Relaxed structures from a DFT study of NMe3 adsorbed on bare CoSi2(111), ending in a Si-Co-Si trilayer

They can include metastable forms and reference structures, such as a clean host or a free molecule. Learned potentials proposed many of the starting structures, and made any amorphous part.

A slab (C3Co27H9NSi54), relaxed in r2SCAN+rVV10 with the first 27 atoms held:
94
Lattice="11.2586 0 0 -5.6293 9.7502 0 0 0 29" pbc="T T F"
Si 0 0 5
Si 3.753 0 5
Si 7.506 0 5
Si -1.876 3.25 5
Si 1.876 3.25 5
Si 5.629 3.25 5
Si -3.753 6.5 5
Si 0 6.5 5
Si 3.753 6.5 5
Co 0 2.167 5.766
Co 3.753 2.167 5.766
Co 7.506 2.167 5.766
Co -1.876 5.417 5.766
Co 1.876 5.417 5.766
Co 5.629 5.417 5.766
Co -3.753 8.667 5.766
Co 0 8.667 5.766
Co 3.753 8.667 5.766
Si 1.876 1.083 6.532
Si 5.629 1.083 6.532
Si 9.382 1.083 6.532
Si 0 4.333 6.532
Si 3.753 4.333 6.532
Si 7.506 4.333 6.532
Si -1.876 7.583 6.532
Si 1.876 7.583 6.532
Si 5.629 7.583 6.532
Si 0.004 2.164 8.033
Si 3.75 2.168 8.042
Si 7.518 2.17 8.043
Si -1.872 5.405 8.042
Si 1.882 5.405 8.043
Si 5.634 5.413 8.04
Si -3.757 8.667 8.043
Si 3.765 8.668 8.042
Si 0.005 8.664 8.052
Co 1.873 1.085 8.834
Co 5.635 1.084 8.846
Co 9.395 1.085 8.835
Co 0.005 4.321 8.835
Co 3.76 4.329 8.846
Co 7.511 4.332 8.847
Co -1.875 7.578 8.846
Co 1.885 7.579 8.848
Co 5.633 7.579 8.846
Si 3.753 -0.001 9.589
Si 7.515 0 9.592
Si -1.87 3.247 9.636
Si 1.881 3.246 9.635
Si 5.636 3.253 9.636
Si 0.005 6.492 9.591
Si 3.763 6.492 9.636
Si 7.505 6.495 9.635
Si -5.625 9.748 9.635
Si 1.878 1.083 11.123
Si 9.401 1.083 11.124
Si 0.009 4.317 11.124
Si 3.766 4.326 11.137
Si 7.516 4.33 11.136
Si 5.636 7.575 11.137
Si 5.64 1.084 11.156
Si -1.872 7.574 11.156
Si 1.893 7.574 11.157
Co 0.006 0.005 11.933
Co -1.858 3.242 11.935
Co 1.878 3.238 11.933
Co 5.638 3.247 11.934
Co -3.746 6.494 11.934
Co 0.007 6.499 11.874
Co 3.764 6.494 11.934
Co -1.863 9.744 11.873
Co 1.883 9.742 11.875
Si 7.523 2.169 12.537
Si 1.883 5.401 12.535
Si -3.757 8.67 12.535
Si 0.006 2.163 12.6
Si 3.751 2.161 12.556
Si -1.865 5.407 12.557
Si 5.636 5.413 12.598
Si 0.007 8.664 12.638
Si 3.762 8.671 12.557
H 5.346 1.006 14.742
H -1.661 7.367 14.738
H 1.965 7.869 14.741
N 0.007 8.664 14.673
H 7.031 0.472 14.93
H 0.659 6.677 14.929
H -2.04 9.094 14.93
C 5.997 0.257 15.191
C 0.99 7.679 15.191
C -1.337 8.305 15.19
H 5.873 0.259 16.277
H 1.055 7.786 16.276
H -1.278 8.193 16.275

A slab (C3Co27H9NSi54), relaxed in rev-vdW-DF2 with the first 27 atoms held:
94
Lattice="11.3464 0 0 -5.6732 9.8263 0 0 0 29.2262" pbc="T T F"
Si 0 0 5.039
Si 3.782 0 5.039
Si 7.564 0 5.039
Si -1.891 3.275 5.039
Si 1.891 3.275 5.039
Si 5.673 3.275 5.039
Si -3.782 6.551 5.039
Si 0 6.551 5.039
Si 3.782 6.551 5.039
Co 0 2.184 5.811
Co 3.782 2.184 5.811
Co 7.565 2.184 5.811
Co -1.891 5.459 5.811
Co 1.891 5.459 5.811
Co 5.673 5.459 5.811
Co -3.782 8.735 5.811
Co 0 8.735 5.811
Co 3.782 8.735 5.811
Si 1.891 1.091 6.583
Si 5.673 1.091 6.583
Si 9.455 1.091 6.583
Si 0 4.367 6.583
Si 3.782 4.367 6.583
Si 7.564 4.367 6.583
Si -1.891 7.642 6.583
Si 1.891 7.642 6.583
Si 5.673 7.642 6.583
Si 0.004 2.181 8.094
Si 3.777 2.187 8.104
Si 7.576 2.186 8.104
Si -1.888 5.446 8.104
Si 1.895 5.447 8.104
Si 5.678 5.456 8.103
Si -3.786 8.736 8.104
Si 0.004 8.732 8.116
Si 3.795 8.736 8.105
Co 1.886 1.094 8.907
Co 5.677 1.095 8.915
Co 9.468 1.094 8.908
Co 0.004 4.354 8.908
Co 3.786 4.366 8.919
Co 7.569 4.363 8.92
Co -1.891 7.636 8.916
Co 1.9 7.638 8.916
Co 5.679 7.639 8.919
Si 7.572 0 9.681
Si -1.885 3.271 9.726
Si 1.894 3.272 9.724
Si 5.677 3.28 9.723
Si 0.004 6.543 9.681
Si 3.793 6.545 9.723
Si 7.563 6.543 9.724
Si -5.669 9.825 9.724
Si -1.89 9.825 9.679
Si 1.894 1.09 11.217
Si 5.682 1.096 11.241
Si 9.469 1.09 11.219
Si 0.008 4.355 11.219
Si 3.791 4.364 11.232
Si 7.571 4.36 11.232
Si -1.89 7.632 11.243
Si 1.908 7.632 11.242
Si 5.684 7.636 11.232
Co 0.01 0.006 12.038
Co -1.876 3.264 12.04
Co 1.888 3.268 12.038
Co 5.681 3.275 12.038
Co -3.778 6.544 12.039
Co 3.793 6.544 12.038
Co 0.008 6.556 11.982
Co -1.876 9.816 11.981
Co 1.889 9.817 11.984
Si 0.005 2.18 12.735
Si 3.777 2.184 12.675
Si 7.576 2.178 12.693
Si -1.885 5.446 12.677
Si 1.89 5.451 12.692
Si 5.677 5.456 12.738
Si -3.779 8.739 12.692
Si 3.795 8.738 12.676
Si 0.004 8.731 12.767
N 0.003 8.731 14.847
H 6.123 0.976 14.914
H 1.572 7.308 14.914
H -2.015 8.083 14.911
H 4.386 0.569 15.058
H -0.794 6.782 15.056
H 2.088 9.016 15.06
C 5.4 0.275 15.352
C -1.047 7.808 15.351
C 1.326 8.284 15.353
H -1.099 7.885 16.448
H 5.493 0.28 16.45
H 1.283 8.2 16.451

A slab (C3Co27H9NSi54), relaxed in vdW-DF2 with the first 27 atoms held:
94
Lattice="11.6053 0 0 -5.8027 10.0505 0 0 0 29.8932" pbc="T T F"
Si 0 0 5.154
Si 3.869 0 5.154
Si 7.737 0 5.154
Si -1.934 3.35 5.154
Si 1.934 3.35 5.154
Si 5.802 3.35 5.154
Si -3.869 6.7 5.154
Si 0 6.7 5.154
Si 3.869 6.7 5.154
Co 0 2.234 5.944
Co 3.869 2.234 5.944
Co 7.737 2.234 5.944
Co -1.934 5.584 5.944
Co 1.934 5.584 5.944
Co 5.802 5.584 5.944
Co -3.869 8.934 5.944
Co 0 8.934 5.944
Co 3.869 8.934 5.944
Si 1.934 1.116 6.733
Si 5.802 1.116 6.733
Si 9.671 1.116 6.733
Si 0 4.466 6.733
Si 3.869 4.466 6.733
Si 7.737 4.466 6.733
Si -1.934 7.817 6.733
Si 1.934 7.817 6.733
Si 5.802 7.817 6.733
Si 0.005 2.23 8.278
Si 3.869 2.231 8.282
Si 7.747 2.231 8.282
Si -1.927 5.575 8.282
Si 1.938 5.575 8.283
Si 5.808 5.58 8.285
Si -3.866 8.934 8.282
Si 0.005 8.93 8.295
Si 3.877 8.934 8.283
Co 1.937 1.115 9.12
Co 5.808 1.115 9.12
Co 9.679 1.115 9.121
Co 0.005 4.46 9.121
Co 3.872 4.462 9.127
Co 7.744 4.462 9.127
Co -1.931 7.812 9.12
Co 1.941 7.813 9.121
Co 5.808 7.816 9.127
Si 0.005 6.699 9.944
Si -1.927 10.046 9.942
Si 1.938 10.046 9.944
Si 0.005 0 9.963
Si -1.926 3.345 9.964
Si 1.936 3.345 9.963
Si 5.808 3.351 9.957
Si 3.877 6.695 9.957
Si 7.739 6.695 9.957
Si 1.95 1.107 11.493
Si 5.814 1.124 11.501
Si 9.678 1.107 11.495
Si 0.011 4.464 11.495
Si 3.88 4.46 11.502
Si 7.75 4.459 11.501
Si -1.935 7.803 11.501
Si 1.959 7.802 11.501
Si 5.814 7.81 11.502
Co 0.01 0.002 12.318
Co -1.917 3.339 12.32
Co 1.937 3.339 12.318
Co 5.813 3.35 12.313
Co -3.863 6.691 12.313
Co 0.01 6.717 12.302
Co 3.884 6.691 12.313
Co -1.904 10.033 12.3
Co 1.924 10.032 12.302
Si 3.868 2.228 13.018
Si 7.749 2.228 13.021
Si -1.924 5.575 13.019
Si 1.935 5.575 13.02
Si -3.865 8.936 13.02
Si 3.876 8.936 13.019
Si 0.005 2.23 13.052
Si 5.807 5.58 13.058
Si 0.005 8.93 13.125
N 0.003 8.93 15.42
H 4.887 0.789 15.545
H 6.662 0.818 15.537
H -1.192 7.18 15.544
H 1.253 7.218 15.537
H -2.105 8.703 15.534
H 2.115 8.771 15.547
C 5.784 0.293 15.912
C -1.212 8.205 15.91
C 1.237 8.241 15.912
H 5.789 0.307 17.007
H -1.228 8.203 17.006
H 1.245 8.228 17.008
